Relaxed structures from a DFT study of these cases:
- TiCl4 adsorbed on a full inhibitor layer of bis(dimethylamino)dimethylsilane (bound by SiMe2(NMe2)2 + H* → SiC4H12N* + C2H7N; 2.0 per nm²) on amorphous TiO2 with 4.1 OH per nm²
- the reaction O-H* + TiCl4 → O-TiCl3* + HCl at a full inhibitor layer of bis(dimethylamino)dimethylsilane (bound by SiMe2(NMe2)2 + H* → SiC4H12N* + C2H7N; 2.0 per nm²) on amorphous TiO2 with 4.1 OH per nm²
- the reaction O-[C4H12NSi]* + TiCl4 → O-TiCl3* + [C4H12NSi]Cl* at a full inhibitor layer of bis(dimethylamino)dimethylsilane (bound by SiMe2(NMe2)2 + H* → SiC4H12N* + C2H7N; 2.0 per nm²) on amorphous TiO2 with 4.1 OH per nm²
- TiCl4 adsorbed on a full inhibitor layer of bis(dimethylamino)dimethylsilane (bound by SiMe2(NMe2)2 + H* → SiC4H12N* + C2H7N; 2.0 per nm²), less one molecule per cell, on amorphous TiO2 with 4.1 OH per nm²
- the reaction O-H* + TiCl4 → O-TiCl3* + HCl at a full inhibitor layer of bis(dimethylamino)dimethylsilane (bound by SiMe2(NMe2)2 + H* → SiC4H12N* + C2H7N; 2.0 per nm²), less one molecule per cell, on amorphous TiO2 with 4.1 OH per nm²
- the reaction O-[C4H12NSi]* + TiCl4 → O-TiCl3* + [C4H12NSi]Cl* at a full inhibitor layer of bis(dimethylamino)dimethylsilane (bound by SiMe2(NMe2)2 + H* → SiC4H12N* + C2H7N; 2.0 per nm²), less one molecule per cell, on amorphous TiO2 with 4.1 OH per nm²

They can include metastable forms and reference structures, such as a clean host or a free molecule. Learned potentials proposed many of the starting structures, and made any amorphous part.

A slab (C8Cl3H27N2O75Si2Ti37), relaxed in r2SCAN+rVV10 with the first 47 atoms held:
154
Lattice="13 0 0 -6.5 11.2583 0 0 0 27.5" pbc="T T F"
O 7.145 3.862 6
O -3.152 5.491 6.403
O 4.19 3.112 6.476
O 3.922 0.177 6.751
Ti 8.773 4.061 6.781
O -2.293 8.465 6.923
O 9.6 2.466 7.042
Ti 5.65 3.967 7.069
Ti -2.344 6.75 7.476
Ti 3.905 1.723 7.724
O 5.365 5.664 7.66
Ti -2.189 10.043 7.885
O -0.652 6.258 7.987
Ti 9.406 1.253 8.396
O 8.118 4.448 8.43
O 4.618 8.38 8.356
O 4.009 11.092 8.418
O 5.609 2.754 8.466
O 7.615 0.843 8.588
O 2.293 1.978 8.579
O -0.467 9.516 8.633
O -3.709 9.711 8.83
Ti 5.281 6.845 9.042
O 4.681 0.531 9.054
O -3.212 6.684 9.059
O 7.301 7.459 9.077
O 1.489 4.777 9.332
O 6.505 10.214 9.357
Ti 4.756 9.804 9.48
Ti 6.247 1.338 9.596
Ti 8.244 5.801 9.605
Ti 0.101 5.889 9.558
Ti -5.105 9.102 9.731
O 9.809 2.031 9.945
O 3.756 6.204 9.909
Ti 1.299 1.832 10.098
Ti 0.307 9.35 10.187
O 2.165 9.78 10.227
O -0.526 1.768 10.281
O 6.402 5.481 10.282
O 0.693 7.411 10.531
Ti 2.87 4.807 10.566
O -1.097 5.112 10.661
O 4.293 3.589 10.766
O 5.373 8.192 10.752
O -0.17 11.157 10.923
O 1.778 0.325 10.963
O 6.777 2.556 11.129
Ti 10.986 1.428 11.196
O 8.889 5.042 11.161
O 1.813 3.086 11.33
O -1.375 8.982 11.278
O 4.392 10.737 11.263
Ti 5.816 4.234 11.428
O -4.384 8.773 11.423
Ti -2.459 4.962 11.827
Ti 2.658 10.157 11.957
O 10.672 3.065 12.144
O 1.943 5.509 12.102
O 8.776 0.753 12.184
O 4.66 5.574 12.34
Ti 1.499 7.302 12.309
O 3.113 8.117 12.325
Ti -2.823 8.602 12.32
Ti 5.052 7.505 12.35
O 0.94 9.344 12.43
O -2.444 6.775 12.505
Ti 2.156 0.082 12.726
Ti -0.717 10.409 12.676
O -2.686 10.619 12.742
Ti 7.467 1.849 12.781
O 6.78 6.951 12.97
O 11.914 1.224 13.088
Ti 1.839 3.411 13.193
O 6.291 3.883 13.348
O 6.293 0.724 13.501
O 5.466 8.949 13.459
O 2.108 1.659 13.567
O -5.601 10.342 13.587
O -2.236 4.753 13.783
Ti -1.472 3.017 13.86
O 0.228 3.707 13.933
O 0.526 6.893 13.912
O 3.511 10.448 13.887
Ti 5.449 10.812 13.885
H 0.273 5.96 14.006
O -3.819 8.19 14.027
Ti 7.28 8.329 13.996
O -1.153 9.127 13.983
Ti 4.668 5.015 14.152
O 8.319 2.572 14.326
O 3.181 4.028 14.257
Ti -2.987 6.457 14.373
O 4.209 6.726 14.6
Ti 7.342 4.233 14.991
O 8.491 5.567 14.96
O 1.391 8.987 15.298
O 10.823 2.443 15.426
Ti -0.366 8.238 15.385
O -1.774 6.927 15.509
Ti 2.838 9.938 15.519
O 5.806 4.953 15.637
H -3.194 10.388 15.56
O 5.728 11.093 15.602
O 6.719 7.919 15.658
H 2.64 0.762 15.784
Ti 9.166 2.05 16.023
H 0.924 2.303 16.125
Ti 5.037 7.4 16.128
O 8.917 0.326 16.292
H 2.061 5.856 16.322
C -3.628 11.084 16.29
O 4.048 8.906 16.388
O 7.814 3.334 16.629
H -0.183 4.903 16.555
O -0.785 9.11 16.937
N -4.814 10.511 16.91
H 3.65 0.023 17.039
Si 0.193 0.076 16.974
H -4.012 8.563 16.993
C 0.504 1.909 17.053
H 2.433 7.402 17.102
H -0.425 2.45 17.241
C 1.846 6.496 17.185
N 0.414 6.814 17.223
C -0.334 5.561 17.417
H -1.4 5.746 17.519
C -4.496 9.3 17.645
O 4.948 6.604 17.744
H 1.209 2.131 17.858
O 9.574 2.534 17.939
H 5.29 5.719 17.927
H 2.164 5.966 18.09
H 7.611 8.837 18.059
Si -0.123 8.234 18.169
H 2.104 9.382 18.246
H 0.028 5.036 18.309
H 4.652 11.173 18.326
Cl 8.522 5.814 18.397
C 5.663 10.764 18.412
Ti 8.055 3.678 18.506
H -3.801 9.52 18.467
H 5.55 9.681 18.47
H 10.099 2.063 18.594
Cl 5.86 3.494 18.872
C 1.314 9.112 18.948
H -2.304 7.397 18.983
C -1.394 7.789 19.436
H 0.958 10.034 19.416
H 6.098 11.112 19.353
H 1.771 8.498 19.727
H -1.664 8.679 20.01
H -1.015 7.044 20.141
Cl 8.691 3.094 20.588

A slab (C8H28N2O75Si2Ti36), relaxed in r2SCAN+rVV10 with the first 47 atoms held:
151
Lattice="13 0 0 -6.5 11.2583 0 0 0 27.5" pbc="T T F"
O 7.145 3.862 6
O -3.152 5.491 6.403
O 4.19 3.112 6.476
O 3.922 0.177 6.751
Ti 8.773 4.061 6.781
O -2.293 8.465 6.923
O 9.6 2.466 7.042
Ti 5.65 3.967 7.069
Ti -2.344 6.75 7.476
Ti 3.905 1.723 7.724
O 5.365 5.664 7.66
Ti -2.189 10.043 7.885
O -0.652 6.258 7.987
Ti 9.406 1.253 8.396
O 8.118 4.448 8.43
O 4.618 8.38 8.356
O 4.009 11.092 8.418
O 5.609 2.754 8.466
O 7.615 0.843 8.588
O 2.293 1.978 8.579
O -0.467 9.516 8.633
O -3.709 9.711 8.83
Ti 5.281 6.845 9.042
O 4.681 0.531 9.054
O -3.212 6.684 9.059
O 7.301 7.459 9.077
O 1.489 4.777 9.332
O 6.505 10.214 9.357
Ti 4.756 9.804 9.48
Ti 6.247 1.338 9.596
Ti 8.244 5.801 9.605
Ti 0.101 5.889 9.558
Ti -5.105 9.102 9.731
O 9.809 2.031 9.945
O 3.756 6.204 9.909
Ti 1.299 1.832 10.098
Ti 0.307 9.35 10.187
O 2.165 9.78 10.227
O -0.526 1.768 10.281
O 6.402 5.481 10.282
O 0.693 7.411 10.531
Ti 2.87 4.807 10.566
O -1.097 5.112 10.661
O 4.293 3.589 10.766
O 5.373 8.192 10.752
O -0.17 11.157 10.923
O 1.778 0.325 10.963
O 6.789 2.584 11.065
Ti 10.987 1.419 11.195
O 8.9 5.037 11.155
O 1.805 3.08 11.344
O -1.361 8.978 11.321
O 4.395 10.723 11.272
Ti 5.806 4.261 11.445
O -4.419 8.725 11.421
Ti -2.453 4.942 11.831
Ti 2.666 10.135 11.954
O 1.95 5.512 12.104
O 8.775 0.717 12.159
O 10.688 3.049 12.151
Ti 1.509 7.304 12.31
Ti -2.868 8.566 12.295
O 4.677 5.59 12.369
Ti 5.073 7.505 12.361
O 3.128 8.123 12.36
O 0.952 9.341 12.432
O -2.441 6.764 12.506
Ti 2.173 0.1 12.726
Ti 7.453 1.849 12.668
Ti -0.739 10.383 12.68
O -2.701 10.554 12.76
O 6.81 6.982 12.952
O 11.932 1.197 13.086
Ti 1.866 3.413 13.21
O 6.321 3.895 13.32
O 6.234 0.773 13.438
O 5.47 8.971 13.483
O 2.188 1.662 13.587
O -5.571 10.349 13.573
O -2.205 4.754 13.786
Ti -1.472 2.998 13.881
O 0.517 6.902 13.898
Ti 5.449 10.824 13.934
O 0.253 3.666 13.959
H 0.238 5.974 13.974
O -3.767 8.205 14.02
Ti 7.324 8.36 13.967
O 3.531 10.518 14.019
O 8.38 2.613 14.12
O -1.01 9.258 14.121
O 3.223 4.058 14.247
Ti 4.77 4.959 14.196
Ti -2.959 6.445 14.391
O 4.375 6.701 14.663
H 7.114 0.364 14.867
Ti 7.479 4.146 15.049
O 8.507 5.599 14.996
O 10.781 2.425 15.401
Ti -0.286 8.229 15.441
O 1.498 8.863 15.408
O 7.863 0.335 15.493
O -1.73 6.933 15.51
O 6.793 8.027 15.65
Ti 2.748 10.088 15.638
O 5.892 11.166 15.62
O 5.86 4.66 15.686
Ti 9.045 1.857 15.804
H 1.928 1.776 16.075
Ti 5.064 7.608 16.101
H 2.213 5.932 16.339
H 0.458 2.693 16.375
H 0.028 4.844 16.394
O 4.07 9.064 16.448
O 8.154 3.191 16.542
H -4.359 10.076 16.676
C 1.1 1.909 16.773
O 9.699 0.362 16.891
Si 0.211 0.302 17.003
O -0.723 9.038 17.028
C 1.927 6.491 17.236
N 0.477 6.716 17.237
H 2.461 7.436 17.233
H 10.625 0.368 17.333
C -0.201 5.416 17.297
H -1.279 5.533 17.355
H 5.449 5.725 17.47
C -5.078 10.243 17.483
O 5.071 6.607 17.611
H 1.515 2.257 17.723
H 7.477 9.278 17.719
H -1.22 2.576 18.061
H 2.245 5.916 18.113
N 11.96 0.485 18.232
H 0.15 4.838 18.162
Si -0.176 8.052 18.221
H -4.514 10.591 18.354
H 1.95 9.295 18.559
H -2.408 7.109 18.681
H 5.326 9.696 18.715
C 11.727 1.801 18.826
C 1.169 8.879 19.199
C 5.25 10.667 19.202
H 10.725 1.83 19.266
C -1.586 7.493 19.288
H -0.548 2.037 19.615
H 4.244 10.747 19.624
H 0.745 9.705 19.775
H 1.647 8.188 19.898
H -1.967 8.348 19.852
H -1.293 6.722 20.004
H 5.973 10.708 20.026

A slab (C8Cl4H28N2O75Si2Ti37), relaxed in r2SCAN+rVV10 with the first 47 atoms held:
156
Lattice="13 0 0 -6.5 11.2583 0 0 0 27.5" pbc="T T F"
O 7.145 3.862 6
O -3.152 5.491 6.403
O 4.19 3.112 6.476
O 3.922 0.177 6.751
Ti 8.773 4.061 6.781
O -2.293 8.465 6.923
O 9.6 2.466 7.042
Ti 5.65 3.967 7.069
Ti -2.344 6.75 7.476
Ti 3.905 1.723 7.724
O 5.365 5.664 7.66
Ti -2.189 10.043 7.885
O -0.652 6.258 7.987
Ti 9.406 1.253 8.396
O 8.118 4.448 8.43
O 4.618 8.38 8.356
O 4.009 11.092 8.418
O 5.609 2.754 8.466
O 7.615 0.843 8.588
O 2.293 1.978 8.579
O -0.467 9.516 8.633
O -3.709 9.711 8.83
Ti 5.281 6.845 9.042
O 4.681 0.531 9.054
O -3.212 6.684 9.059
O 7.301 7.459 9.077
O 1.489 4.777 9.332
O 6.505 10.214 9.357
Ti 4.756 9.804 9.48
Ti 6.247 1.338 9.596
Ti 8.244 5.801 9.605
Ti 0.101 5.889 9.558
Ti -5.105 9.102 9.731
O 9.809 2.031 9.945
O 3.756 6.204 9.909
Ti 1.299 1.832 10.098
Ti 0.307 9.35 10.187
O 2.165 9.78 10.227
O -0.526 1.768 10.281
O 6.402 5.481 10.282
O 0.693 7.411 10.531
Ti 2.87 4.807 10.566
O -1.097 5.112 10.661
O 4.293 3.589 10.766
O 5.373 8.192 10.752
O -0.17 11.157 10.923
O 1.778 0.325 10.963
O 6.793 2.59 11.057
Ti 10.986 1.423 11.2
O 8.912 5.055 11.16
O 1.811 3.078 11.342
O -1.351 8.972 11.329
O 4.4 10.724 11.269
Ti 5.805 4.261 11.446
O -4.43 8.724 11.424
Ti -2.441 4.947 11.841
Ti 2.67 10.136 11.956
O 1.942 5.516 12.104
O 8.786 0.721 12.151
O 10.676 3.058 12.162
Ti 1.505 7.304 12.313
Ti -2.872 8.561 12.283
O 4.664 5.58 12.366
Ti 5.064 7.493 12.354
O 3.124 8.119 12.355
O 0.956 9.349 12.434
O -2.42 6.77 12.516
Ti 2.181 0.076 12.723
Ti 7.462 1.852 12.656
Ti -0.729 10.381 12.683
O -2.693 10.522 12.778
O 6.806 6.959 12.934
O 11.915 1.19 13.08
Ti 1.887 3.382 13.213
O 6.317 3.894 13.321
O 6.239 0.778 13.413
O 5.474 8.951 13.472
O 2.229 1.635 13.578
O -5.574 10.34 13.57
O -2.12 4.788 13.799
Ti -1.466 2.992 13.885
H 0.128 6.061 13.938
O 0.504 6.955 13.911
Ti 7.325 8.336 13.944
Ti 5.447 10.806 13.911
O 0.277 3.592 13.96
O -3.755 8.201 14.013
O 3.523 10.488 13.993
O 8.381 2.619 14.107
Ti 4.767 4.954 14.196
O -0.955 9.282 14.164
O 3.227 4.043 14.259
Ti -2.92 6.464 14.409
O 4.345 6.693 14.653
H 7.111 0.366 14.832
Ti 7.488 4.16 15.044
O 8.561 5.592 14.979
O 10.769 2.447 15.4
O 7.854 0.321 15.466
Ti -0.276 8.284 15.513
O 1.489 8.855 15.482
O -1.721 7.009 15.562
O 6.801 7.969 15.615
Ti 2.777 10.082 15.635
O 5.857 11.143 15.6
O 5.887 4.725 15.675
Ti 9.033 1.853 15.79
H 0.738 5.167 15.772
H 1.912 1.595 16.084
Ti 5.072 7.573 16.092
Cl 4.715 1.158 16.372
H 0.485 2.567 16.413
O 4.104 9.052 16.406
O 8.146 3.196 16.525
H 2.42 6.636 16.458
H -0.817 5.084 16.615
C 0.247 5.283 16.738
O 9.737 0.354 16.804
C 1.107 1.762 16.802
H -4.496 9.875 16.835
O -0.772 9.435 16.942
Si 0.143 0.204 17.025
N 0.481 6.655 17.25
H 10.653 0.364 17.331
H 0.687 4.541 17.411
C 1.946 6.784 17.43
H 5.446 5.746 17.569
O 5.061 6.632 17.637
C -5.291 10.06 17.564
H 1.564 2.089 17.74
H 7.184 9.12 17.718
H 2.207 7.769 17.804
Ti -0.967 10.936 17.798
H -1.224 2.549 18.007
H -2.501 7.861 18.017
H 2.337 6.027 18.119
H -2.651 6.102 18.095
N 11.855 0.454 18.214
H -4.812 10.343 18.503
C -2.228 6.979 18.592
Cl 7.338 0.502 18.769
C 11.669 1.792 18.784
Si -0.402 6.793 18.804
H 5.147 9.683 18.758
H 10.66 1.871 19.202
C 5.091 10.669 19.215
Cl -2.428 10.704 19.438
H -0.543 4.428 19.523
H -0.611 1.997 19.584
H -2.68 7.057 19.584
H 4.079 10.798 19.609
Cl 0.385 8.42 19.804
C -0.032 5.323 19.882
H 1.036 5.107 19.955
H 5.8 10.719 20.048
H -0.395 5.532 20.891
